Relaxed structures from a DFT study of SiMe2Cl2 adsorbed on Ir(111), with a quarter layer of O in fcc hollows (2×2)

They can include metastable forms and reference structures, such as a clean host or a free molecule. Learned potentials proposed many of the starting structures, and made any amorphous part.

A slab (C2Cl2H6Ir64O4Si), relaxed in r2SCAN+rVV10 with the first 32 atoms held:
79
Lattice="10.8437 0 0 -5.4218 9.3909 0 0 0 29" pbc="T T F"
Ir 0 1.565 5
Ir 2.711 1.565 5
Ir 5.422 1.565 5
Ir 8.133 1.565 5
Ir -1.355 3.913 5
Ir 1.355 3.913 5
Ir 4.066 3.913 5
Ir 6.777 3.913 5
Ir -2.711 6.261 5
Ir 0 6.261 5
Ir 2.711 6.261 5
Ir 5.422 6.261 5
Ir -4.066 8.608 5
Ir -1.355 8.608 5
Ir 1.355 8.608 5
Ir 4.066 8.608 5
Ir 1.355 0.783 7.213
Ir 4.066 0.783 7.213
Ir 6.777 0.783 7.213
Ir 9.488 0.783 7.213
Ir 0 3.13 7.213
Ir 2.711 3.13 7.213
Ir 5.422 3.13 7.213
Ir 8.133 3.13 7.213
Ir -1.355 5.478 7.213
Ir 1.355 5.478 7.213
Ir 4.066 5.478 7.213
Ir 6.777 5.478 7.213
Ir -2.711 7.826 7.213
Ir 0 7.826 7.213
Ir 2.711 7.826 7.213
Ir 5.422 7.826 7.213
Ir -1.352 2.348 9.382
Ir 1.361 2.346 9.396
Ir 6.779 2.347 9.397
Ir 4.07 2.353 9.4
Ir -2.703 4.69 9.376
Ir 0.001 4.691 9.38
Ir 2.721 4.689 9.391
Ir 5.419 4.69 9.4
Ir -4.062 7.046 9.38
Ir -1.351 7.041 9.398
Ir 1.36 7.045 9.38
Ir 4.071 7.039 9.395
Ir -5.414 9.386 9.379
Ir -2.711 9.386 9.38
Ir 0.008 9.387 9.376
Ir 2.712 9.387 9.382
Ir 0.052 1.593 11.633
Ir 2.642 1.59 11.627
Ir 5.49 1.586 11.623
Ir 8.079 1.596 11.634
Ir 1.344 3.836 11.618
Ir 6.794 3.844 11.623
Ir -1.352 3.913 11.558
Ir 4.064 3.915 11.626
Ir -2.652 6.293 11.633
Ir -0.063 6.297 11.63
Ir 2.771 6.309 11.617
Ir 5.366 6.309 11.626
Ir -1.354 8.541 11.633
Ir 4.068 8.55 11.633
Ir -4.063 8.607 11.56
Ir 1.358 8.606 11.558
O 4.065 0.785 12.829
O 9.488 0.782 12.846
O 1.36 5.476 12.825
O 6.774 5.479 12.829
Cl 4.279 3.797 14.165
H 0.772 3.933 14.58
H 2.403 6.78 14.565
H 1.501 2.608 15.508
C 1.319 3.684 15.489
C 2.909 6.439 15.468
H 3.931 6.82 15.467
Si 2.911 4.603 15.595
H 2.39 6.853 16.337
H 0.702 3.943 16.353
Cl 3.855 4.074 17.343

A slab (C2Cl2H6Ir64O4Si), relaxed in r2SCAN+rVV10 with the first 32 atoms held:
79
Lattice="10.8437 0 0 -5.4218 9.3909 0 0 0 29" pbc="T T F"
Ir 0 1.565 5
Ir 2.711 1.565 5
Ir 5.422 1.565 5
Ir 8.133 1.565 5
Ir -1.355 3.913 5
Ir 1.355 3.913 5
Ir 4.066 3.913 5
Ir 6.777 3.913 5
Ir -2.711 6.261 5
Ir 0 6.261 5
Ir 2.711 6.261 5
Ir 5.422 6.261 5
Ir -4.066 8.608 5
Ir -1.355 8.608 5
Ir 1.355 8.608 5
Ir 4.066 8.608 5
Ir 1.355 0.783 7.213
Ir 4.066 0.783 7.213
Ir 6.777 0.783 7.213
Ir 9.488 0.783 7.213
Ir 0 3.13 7.213
Ir 2.711 3.13 7.213
Ir 5.422 3.13 7.213
Ir 8.133 3.13 7.213
Ir -1.355 5.478 7.213
Ir 1.355 5.478 7.213
Ir 4.066 5.478 7.213
Ir 6.777 5.478 7.213
Ir -2.711 7.826 7.213
Ir 0 7.826 7.213
Ir 2.711 7.826 7.213
Ir 5.422 7.826 7.213
Ir 1.36 2.346 9.398
Ir 4.071 2.349 9.381
Ir 6.781 2.344 9.396
Ir -1.351 2.35 9.379
Ir -2.703 4.691 9.379
Ir -0.001 4.691 9.379
Ir 2.719 4.691 9.376
Ir 5.423 4.692 9.382
Ir -4.063 7.044 9.382
Ir -1.351 7.042 9.395
Ir 1.359 7.048 9.397
Ir 4.068 7.042 9.396
Ir -5.414 9.386 9.377
Ir -2.71 9.386 9.381
Ir 0.011 9.385 9.394
Ir 2.708 9.385 9.4
Ir 0.059 1.597 11.633
Ir 2.65 1.6 11.634
Ir 5.477 1.615 11.624
Ir 8.077 1.613 11.623
Ir 1.356 3.843 11.629
Ir -1.352 3.912 11.56
Ir 4.067 3.912 11.559
Ir 6.778 3.853 11.632
Ir -2.659 6.289 11.632
Ir -0.071 6.289 11.615
Ir 2.781 6.286 11.618
Ir 5.369 6.292 11.636
Ir -1.37 8.536 11.627
Ir 4.082 8.539 11.626
Ir -4.064 8.608 11.558
Ir 1.357 8.602 11.626
O 4.069 0.78 12.827
O 9.486 0.782 12.829
O 1.354 5.483 12.827
O 6.778 5.478 12.845
Cl 1.369 8.844 14.166
H -0.382 5.739 14.518
H 2.896 5.734 14.637
H -1.198 7.111 15.293
C -0.383 6.391 15.392
C 2.79 6.293 15.567
Si 1.226 7.262 15.595
H 3.648 6.957 15.682
H -0.569 5.784 16.282
H 2.787 5.587 16.401
Cl 1.16 8.347 17.34

A slab (C2Cl2H6Ir64O4Si), relaxed in r2SCAN+rVV10 with the first 32 atoms held:
79
Lattice="10.8437 0 0 -5.4218 9.3909 0 0 0 29" pbc="T T F"
Ir 0 1.565 5
Ir 2.711 1.565 5
Ir 5.422 1.565 5
Ir 8.133 1.565 5
Ir -1.355 3.913 5
Ir 1.355 3.913 5
Ir 4.066 3.913 5
Ir 6.777 3.913 5
Ir -2.711 6.261 5
Ir 0 6.261 5
Ir 2.711 6.261 5
Ir 5.422 6.261 5
Ir -4.066 8.608 5
Ir -1.355 8.608 5
Ir 1.355 8.608 5
Ir 4.066 8.608 5
Ir 1.355 0.783 7.213
Ir 4.066 0.783 7.213
Ir 6.777 0.783 7.213
Ir 9.488 0.783 7.213
Ir 0 3.13 7.213
Ir 2.711 3.13 7.213
Ir 5.422 3.13 7.213
Ir 8.133 3.13 7.213
Ir -1.355 5.478 7.213
Ir 1.355 5.478 7.213
Ir 4.066 5.478 7.213
Ir 6.777 5.478 7.213
Ir -2.711 7.826 7.213
Ir 0 7.826 7.213
Ir 2.711 7.826 7.213
Ir 5.422 7.826 7.213
Ir 1.357 2.346 9.397
Ir 4.071 2.349 9.381
Ir 6.784 2.346 9.396
Ir -1.353 2.354 9.398
Ir -2.701 4.69 9.392
Ir -0.003 4.69 9.399
Ir 2.719 4.69 9.377
Ir 5.423 4.691 9.381
Ir -4.062 7.044 9.38
Ir -1.351 7.039 9.396
Ir 1.359 7.046 9.379
Ir 4.071 7.041 9.399
Ir -5.413 9.387 9.376
Ir -2.709 9.387 9.381
Ir 0.008 9.386 9.38
Ir 2.71 9.386 9.38
Ir 0.066 1.588 11.616
Ir 2.661 1.595 11.629
Ir 5.475 1.595 11.633
Ir 8.065 1.593 11.623
Ir 1.371 3.848 11.62
Ir 6.764 3.839 11.625
Ir -1.348 3.908 11.626
Ir 4.069 3.912 11.559
Ir -2.653 6.311 11.623
Ir -0.053 6.307 11.624
Ir 2.768 6.292 11.634
Ir 5.361 6.296 11.634
Ir -1.354 8.549 11.632
Ir 4.068 8.541 11.63
Ir -4.064 8.607 11.557
Ir 1.359 8.607 11.561
O 4.067 0.783 12.846
O 9.49 0.788 12.836
O 1.352 5.476 12.837
O 6.782 5.476 12.823
Cl -1.484 4.146 14.186
H 1.148 1.739 14.364
H 1.679 3.351 14.872
H 9.018 0.855 15.094
C 1.127 2.462 15.183
Si -0.598 2.886 15.658
C 9.089 1.493 15.976
H 1.631 2.025 16.048
H 8.095 1.865 16.224
H 9.455 0.899 16.817
Cl -0.557 4.136 17.286

A slab (C2Cl2H6Ir64O4Si), relaxed in r2SCAN+rVV10 with the first 32 atoms held:
79
Lattice="10.8437 0 0 -5.4218 9.3909 0 0 0 29" pbc="T T F"
Ir 0 1.565 5
Ir 2.711 1.565 5
Ir 5.422 1.565 5
Ir 8.133 1.565 5
Ir -1.355 3.913 5
Ir 1.355 3.913 5
Ir 4.066 3.913 5
Ir 6.777 3.913 5
Ir -2.711 6.261 5
Ir 0 6.261 5
Ir 2.711 6.261 5
Ir 5.422 6.261 5
Ir -4.066 8.608 5
Ir -1.355 8.608 5
Ir 1.355 8.608 5
Ir 4.066 8.608 5
Ir 1.355 0.783 7.213
Ir 4.066 0.783 7.213
Ir 6.777 0.783 7.213
Ir 9.488 0.783 7.213
Ir 0 3.13 7.213
Ir 2.711 3.13 7.213
Ir 5.422 3.13 7.213
Ir 8.133 3.13 7.213
Ir -1.355 5.478 7.213
Ir 1.355 5.478 7.213
Ir 4.066 5.478 7.213
Ir 6.777 5.478 7.213
Ir -2.711 7.826 7.213
Ir 0 7.826 7.213
Ir 2.711 7.826 7.213
Ir 5.422 7.826 7.213
Ir 0.015 0.002 9.368
Ir -1.353 2.348 9.393
Ir 4.075 2.346 9.384
Ir 6.784 2.343 9.397
Ir 1.361 2.363 9.431
Ir -2.704 4.69 9.389
Ir -0.01 4.688 9.392
Ir 2.717 4.69 9.371
Ir 5.429 4.691 9.378
Ir -4.051 7.044 9.376
Ir -1.334 7.034 9.435
Ir 4.073 7.045 9.412
Ir 1.356 7.061 9.405
Ir -2.699 9.389 9.382
Ir 0.015 9.385 9.405
Ir 2.707 9.386 9.4
Ir 2.785 6.279 11.525
Ir 0.055 1.557 11.621
Ir 2.669 1.598 11.643
Ir 5.463 1.611 11.631
Ir 8.072 1.594 11.615
Ir -1.359 3.903 11.605
Ir 1.353 3.896 11.577
Ir 4.043 3.934 11.554
Ir 6.752 3.857 11.627
Ir -2.687 6.303 11.625
Ir -0.028 6.254 11.567
Ir 5.402 6.293 11.636
Ir -4.056 8.611 11.559
Ir -1.369 8.557 11.631
Ir 1.37 8.581 11.634
Ir 4.111 8.577 11.617
O 4.073 0.79 12.856
O 9.48 0.798 12.857
O 6.783 5.463 12.868
O 1.022 5.285 13.232
Cl 1.405 8.589 13.945
Cl -1.447 3.837 14.107
H 1.563 2.589 14.651
Si 0.42 4.758 14.659
H -0.692 6.843 15.29
C 1.478 3.421 15.355
H 2.483 3.806 15.546
C -0.065 6.112 15.804
H 0.82 6.631 16.176
H 1.069 3.042 16.294
H -0.619 5.704 16.653

A slab (C2Cl2H6Ir64O4Si), relaxed in r2SCAN+rVV10 with the first 32 atoms held:
79
Lattice="10.8437 0 0 -5.4218 9.3909 0 0 0 29" pbc="T T F"
Ir 0 1.565 5
Ir 2.711 1.565 5
Ir 5.422 1.565 5
Ir 8.133 1.565 5
Ir -1.355 3.913 5
Ir 1.355 3.913 5
Ir 4.066 3.913 5
Ir 6.777 3.913 5
Ir -2.711 6.261 5
Ir 0 6.261 5
Ir 2.711 6.261 5
Ir 5.422 6.261 5
Ir -4.066 8.608 5
Ir -1.355 8.608 5
Ir 1.355 8.608 5
Ir 4.066 8.608 5
Ir 1.355 0.783 7.213
Ir 4.066 0.783 7.213
Ir 6.777 0.783 7.213
Ir 9.488 0.783 7.213
Ir 0 3.13 7.213
Ir 2.711 3.13 7.213
Ir 5.422 3.13 7.213
Ir 8.133 3.13 7.213
Ir -1.355 5.478 7.213
Ir 1.355 5.478 7.213
Ir 4.066 5.478 7.213
Ir 6.777 5.478 7.213
Ir -2.711 7.826 7.213
Ir 0 7.826 7.213
Ir 2.711 7.826 7.213
Ir 5.422 7.826 7.213
Ir 2.705 0.001 9.373
Ir -1.354 2.345 9.381
Ir 4.074 2.347 9.396
Ir 6.783 2.343 9.397
Ir 1.358 2.363 9.433
Ir 0 4.689 9.375
Ir 2.727 4.689 9.385
Ir 5.422 4.691 9.398
Ir 8.133 4.692 9.374
Ir -1.353 7.042 9.411
Ir 4.051 7.035 9.434
Ir 6.771 7.046 9.374
Ir 1.362 7.058 9.405
Ir 0.009 9.387 9.396
Ir 2.703 9.384 9.409
Ir 5.421 9.388 9.375
Ir -0.068 6.279 11.521
Ir 0.038 1.591 11.635
Ir 2.654 1.567 11.625
Ir 5.483 1.592 11.618
Ir 8.095 1.606 11.627
Ir -1.331 3.93 11.558
Ir 1.355 3.894 11.574
Ir 4.074 3.906 11.6
Ir 6.806 3.858 11.626
Ir -2.687 6.289 11.629
Ir 2.747 6.256 11.573
Ir 5.4 6.303 11.632
Ir -4.072 8.611 11.56
Ir -1.392 8.565 11.62
Ir 1.353 8.581 11.634
Ir 4.087 8.566 11.626
O 4.073 0.795 12.847
O 9.484 0.79 12.866
O 6.776 5.463 12.867
O 1.694 5.292 13.23
Cl 1.281 8.592 13.944
Cl 4.153 3.829 14.105
H 1.127 2.621 14.672
Si 2.299 4.774 14.658
H 3.431 6.856 15.261
C 1.23 3.455 15.371
H 0.232 3.856 15.567
C 2.806 6.133 15.788
H 1.929 6.66 16.168
H 1.64 3.075 16.308
H 3.368 5.728 16.633

A slab (C2Cl2H6Ir64O4Si), relaxed in rev-vdW-DF2 with the first 32 atoms held:
79
Lattice="10.9141 0 0 -5.4571 9.4519 0 0 0 29.1885" pbc="T T F"
Ir 0 1.575 5.033
Ir 2.729 1.575 5.033
Ir 5.457 1.575 5.033
Ir 8.186 1.575 5.033
Ir -1.364 3.938 5.033
Ir 1.364 3.938 5.033
Ir 4.092 3.938 5.033
Ir 6.821 3.938 5.033
Ir -2.729 6.302 5.033
Ir 0 6.302 5.033
Ir 2.729 6.302 5.033
Ir 5.457 6.302 5.033
Ir -4.092 8.664 5.033
Ir -1.364 8.664 5.033
Ir 1.364 8.664 5.033
Ir 4.092 8.664 5.033
Ir 1.364 0.788 7.26
Ir 4.092 0.788 7.26
Ir 6.821 0.788 7.26
Ir 9.55 0.788 7.26
Ir 0 3.15 7.26
Ir 2.729 3.15 7.26
Ir 5.457 3.15 7.26
Ir 8.186 3.15 7.26
Ir -1.364 5.514 7.26
Ir 1.364 5.514 7.26
Ir 4.092 5.514 7.26
Ir 6.821 5.514 7.26
Ir -2.729 7.877 7.26
Ir 0 7.877 7.26
Ir 2.729 7.877 7.26
Ir 5.457 7.877 7.26
Ir -1.361 2.363 9.444
Ir -2.722 4.722 9.438
Ir 0.001 4.722 9.442
Ir -4.09 7.091 9.442
Ir 1.368 7.09 9.441
Ir -5.451 9.448 9.441
Ir -2.729 9.448 9.442
Ir 0.007 9.449 9.438
Ir 2.73 9.449 9.444
Ir 1.369 2.362 9.463
Ir 4.096 2.369 9.461
Ir 6.823 2.362 9.464
Ir 2.738 4.72 9.452
Ir 5.454 4.721 9.46
Ir -1.36 7.087 9.465
Ir 4.096 7.086 9.463
Ir -1.361 3.938 11.633
Ir -4.09 8.663 11.635
Ir 1.366 8.662 11.633
Ir 0.048 1.602 11.705
Ir 2.665 1.597 11.7
Ir 5.519 1.593 11.695
Ir 8.136 1.604 11.708
Ir 1.353 3.87 11.69
Ir 4.09 3.94 11.699
Ir 6.837 3.876 11.695
Ir -2.675 6.331 11.706
Ir -0.057 6.334 11.704
Ir 2.782 6.346 11.69
Ir 5.407 6.346 11.7
Ir -1.363 8.603 11.706
Ir 4.094 8.61 11.705
O 4.091 0.79 12.924
O 9.551 0.787 12.938
O 1.368 5.512 12.923
O 6.819 5.514 12.925
Cl 4.326 3.801 14.272
H 0.819 3.942 14.71
H 2.464 6.781 14.705
H 1.534 2.596 15.648
C 1.361 3.682 15.63
C 2.966 6.443 15.622
H 3.995 6.83 15.63
Si 2.968 4.595 15.738
H 0.737 3.951 16.496
H 2.43 6.856 16.491
Cl 3.933 4.038 17.481

A slab (C2Cl2H6Ir64O4Si), relaxed in vdW-DF2 with the first 32 atoms held:
79
Lattice="11.2731 0 0 -5.6365 9.7628 0 0 0 30.1484" pbc="T T F"
Ir 0 1.627 5.198
Ir 2.818 1.627 5.198
Ir 5.637 1.627 5.198
Ir 8.455 1.627 5.198
Ir -1.409 4.068 5.198
Ir 1.409 4.068 5.198
Ir 4.227 4.068 5.198
Ir 7.045 4.068 5.198
Ir -2.818 6.509 5.198
Ir 0 6.509 5.198
Ir 2.818 6.509 5.198
Ir 5.637 6.509 5.198
Ir -4.227 8.949 5.198
Ir -1.409 8.949 5.198
Ir 1.409 8.949 5.198
Ir 4.227 8.949 5.198
Ir 1.409 0.814 7.499
Ir 4.227 0.814 7.499
Ir 7.045 0.814 7.499
Ir 9.864 0.814 7.499
Ir 0 3.254 7.499
Ir 2.818 3.254 7.499
Ir 5.637 3.254 7.499
Ir 8.455 3.254 7.499
Ir -1.409 5.695 7.499
Ir 1.409 5.695 7.499
Ir 4.227 5.695 7.499
Ir 7.045 5.695 7.499
Ir -2.818 8.136 7.499
Ir 0 8.136 7.499
Ir 2.818 8.136 7.499
Ir 5.637 8.136 7.499
Ir -1.407 2.441 9.745
Ir -2.811 4.877 9.739
Ir 0 4.879 9.744
Ir 2.827 4.876 9.745
Ir -4.225 7.323 9.745
Ir 1.411 7.323 9.744
Ir -5.629 9.758 9.74
Ir -2.818 9.76 9.744
Ir 0.008 9.758 9.739
Ir 2.819 9.761 9.745
Ir 1.41 2.44 9.766
Ir 4.229 2.443 9.754
Ir 7.045 2.441 9.768
Ir 5.635 4.878 9.754
Ir -1.408 7.322 9.77
Ir 4.228 7.322 9.766
Ir -1.407 4.068 12.004
Ir 4.226 4.068 12.031
Ir -4.225 8.947 12.005
Ir 1.41 8.947 12.005
Ir 0.085 1.677 12.111
Ir 2.708 1.681 12.108
Ir 5.738 1.675 12.105
Ir 8.361 1.681 12.114
Ir 1.4 3.956 12.096
Ir 7.054 3.955 12.105
Ir -2.723 6.563 12.112
Ir -0.101 6.567 12.113
Ir 2.911 6.571 12.1
Ir 5.533 6.577 12.108
Ir -1.409 8.84 12.113
Ir 4.226 8.85 12.113
O 4.223 0.819 13.235
O 1.411 5.692 13.244
O 7.039 5.695 13.232
O 9.862 0.815 13.262
Cl 4.456 3.98 15.109
H 0.971 3.814 15.164
H 2.324 6.704 15.364
C 1.394 3.559 16.138
H 1.627 2.492 16.15
C 2.716 6.436 16.347
Si 2.922 4.582 16.471
H 3.67 6.945 16.5
H 0.641 3.758 16.906
H 2.013 6.781 17.11
Cl 3.671 4.097 18.364

A slab (C2Cl2H6Ir64O4Si), relaxed in rev-vdW-DF2 with the first 32 atoms held:
79
Lattice="10.9141 0 0 -5.4571 9.4519 0 0 0 29.1885" pbc="T T F"
Ir 0 1.575 5.033
Ir 2.729 1.575 5.033
Ir 5.457 1.575 5.033
Ir 8.186 1.575 5.033
Ir -1.364 3.938 5.033
Ir 1.364 3.938 5.033
Ir 4.092 3.938 5.033
Ir 6.821 3.938 5.033
Ir -2.729 6.302 5.033
Ir 0 6.302 5.033
Ir 2.729 6.302 5.033
Ir 5.457 6.302 5.033
Ir -4.092 8.664 5.033
Ir -1.364 8.664 5.033
Ir 1.364 8.664 5.033
Ir 4.092 8.664 5.033
Ir 1.364 0.788 7.26
Ir 4.092 0.788 7.26
Ir 6.821 0.788 7.26
Ir 9.55 0.788 7.26
Ir 0 3.15 7.26
Ir 2.729 3.15 7.26
Ir 5.457 3.15 7.26
Ir 8.186 3.15 7.26
Ir -1.364 5.514 7.26
Ir 1.364 5.514 7.26
Ir 4.092 5.514 7.26
Ir 6.821 5.514 7.26
Ir -2.729 7.877 7.26
Ir 0 7.877 7.26
Ir 2.729 7.877 7.26
Ir 5.457 7.877 7.26
Ir 4.1 2.361 9.437
Ir -2.721 4.721 9.446
Ir 0.002 4.726 9.444
Ir 5.455 4.724 9.439
Ir -4.088 7.087 9.432
Ir 5.455 9.446 9.426
Ir -2.724 9.45 9.434
Ir 1.369 2.347 9.462
Ir -1.363 2.382 9.47
Ir 6.825 2.361 9.467
Ir 2.736 4.739 9.458
Ir -1.362 7.093 9.479
Ir 1.363 7.088 9.529
Ir 4.086 7.09 9.494
Ir 0.01 9.445 9.458
Ir 2.719 9.448 9.46
Ir 1.393 3.889 11.601
Ir 4.077 3.939 11.622
Ir -4.097 8.671 11.631
Ir 0.047 1.573 11.695
Ir 2.694 1.585 11.705
Ir 5.5 1.615 11.699
Ir 8.141 1.619 11.699
Ir -1.327 3.938 11.663
Ir 6.812 3.893 11.707
Ir -0.014 6.289 11.654
Ir 2.759 6.292 11.69
Ir 5.448 6.317 11.685
Ir -2.753 6.357 11.656
Ir -1.394 8.638 11.685
Ir 1.368 8.657 11.712
Ir 4.125 8.654 11.668
O 4.113 0.799 12.959
O 9.538 0.81 12.963
O 6.818 5.496 12.973
Cl -0.679 5.114 13.716
O 2.703 6.078 13.695
Cl 1.322 8.758 14.206
H 4.691 8.497 14.578
Si 2.632 7.131 14.913
C 4.234 7.934 15.402
H 4.939 7.144 15.712
H 0.711 6.067 16.057
H 4.083 8.619 16.25
C 1.701 6.432 16.361
H 2.266 5.587 16.782
H 1.575 7.188 17.15

A slab (C2Cl2H6Ir64O4Si), relaxed in vdW-DF2 with the first 32 atoms held:
79
Lattice="11.2731 0 0 -5.6365 9.7628 0 0 0 30.1484" pbc="T T F"
Ir 0 1.627 5.198
Ir 2.818 1.627 5.198
Ir 5.637 1.627 5.198
Ir 8.455 1.627 5.198
Ir -1.409 4.068 5.198
Ir 1.409 4.068 5.198
Ir 4.227 4.068 5.198
Ir 7.045 4.068 5.198
Ir -2.818 6.509 5.198
Ir 0 6.509 5.198
Ir 2.818 6.509 5.198
Ir 5.637 6.509 5.198
Ir -4.227 8.949 5.198
Ir -1.409 8.949 5.198
Ir 1.409 8.949 5.198
Ir 4.227 8.949 5.198
Ir 1.409 0.814 7.499
Ir 4.227 0.814 7.499
Ir 7.045 0.814 7.499
Ir 9.864 0.814 7.499
Ir 0 3.254 7.499
Ir 2.818 3.254 7.499
Ir 5.637 3.254 7.499
Ir 8.455 3.254 7.499
Ir -1.409 5.695 7.499
Ir 1.409 5.695 7.499
Ir 4.227 5.695 7.499
Ir 7.045 5.695 7.499
Ir -2.818 8.136 7.499
Ir 0 8.136 7.499
Ir 2.818 8.136 7.499
Ir 5.637 8.136 7.499
Ir 2.823 0 9.735
Ir 4.235 2.439 9.738
Ir -2.812 4.877 9.746
Ir -0.001 4.881 9.743
Ir 5.634 4.882 9.739
Ir -4.225 7.32 9.731
Ir 5.632 9.755 9.725
Ir 1.41 2.421 9.764
Ir 7.046 2.441 9.773
Ir -1.413 2.463 9.783
Ir 2.829 4.897 9.758
Ir -1.412 7.329 9.777
Ir 1.401 7.322 9.844
Ir 4.212 7.324 9.8
Ir 0.011 9.757 9.76
Ir 2.808 9.76 9.764
Ir 1.444 4.014 11.97
Ir -1.362 4.063 12.039
Ir 4.208 4.073 11.993
Ir -0.024 6.495 12.028
Ir -2.826 6.597 12.049
Ir -4.228 8.964 12.005
Ir 0.096 1.652 12.101
Ir 2.739 1.668 12.111
Ir 5.718 1.697 12.112
Ir 8.357 1.702 12.11
Ir 7.035 3.989 12.12
Ir 2.847 6.507 12.083
Ir 5.587 6.557 12.088
Ir -1.443 8.866 12.087
Ir 1.407 8.941 12.084
Ir 4.273 8.889 12.065
O 4.248 0.822 13.276
O 9.843 0.834 13.276
O 7.032 5.677 13.31
O 2.778 6.316 14.143
Cl -0.741 5.262 14.211
Cl 1.345 9 14.764
H 4.656 8.829 15.155
Si 2.676 7.323 15.408
C 4.274 8.157 15.924
H 5.031 7.391 16.118
H 0.788 6.157 16.521
C 1.759 6.538 16.839
H 4.125 8.735 16.839
H 2.345 5.7 17.227
H 1.61 7.256 17.648
